Relaxed crystal structures

Zn2SnO4 (Imma), relaxed in HSE06:
{"group": "Imma", "cell": {"a": 6.016, "b": 6.228, "c": 8.69}, "sites": [["Zn", "4c", 0.25, 0.25, 0.25], ["Zn", "4e", 0, 0.25, 0.6407], ["Sn", "4a", 0, 0, 0], ["O", "8h", 0, 0.0166, 0.2334], ["O", "8i", 0.2314, 0.25, 0.0005]]}

Zn2SnO4 (P4122), relaxed in HSE06:
{"group": "P4_122", "cell": {"a": 6.141, "c": 8.626}, "sites": [["Zn", "4a", 0, 0.226, 0], ["Sn", "4b", 0.5, 0.2354, 0], ["Zn", "4c", 0.2532, 0.2532, 0.375], ["O", "8d", 0.9876, 0.7433, 0.2557], ["O", "8d", 0.522, 0.2587, 0.239]]}

Ag2ZnSiO4 (Pc), relaxed in HSE06:
{"group": "Pc", "cell": {"a": 5.466, "b": 5.54, "c": 8.811, "beta": 127.72}, "sites": [["Ag", "2a", 0, 0.1974, 0], ["Ag", "2a", 0.2383, 0.3113, 0.7475], ["Zn", "2a", 0.4961, 0.1917, 0.5], ["Si", "2a", 0.7467, 0.308, 0.2503], ["O", "2a", 0.0761, 0.286, 0.2859], ["O", "2a", 0.4854, 0.1483, 0.0606], ["O", "2a", 0.6355, 0.4095, 0.7143], ["O", "2a", 0.7864, 0.2089, 0.4392]]}
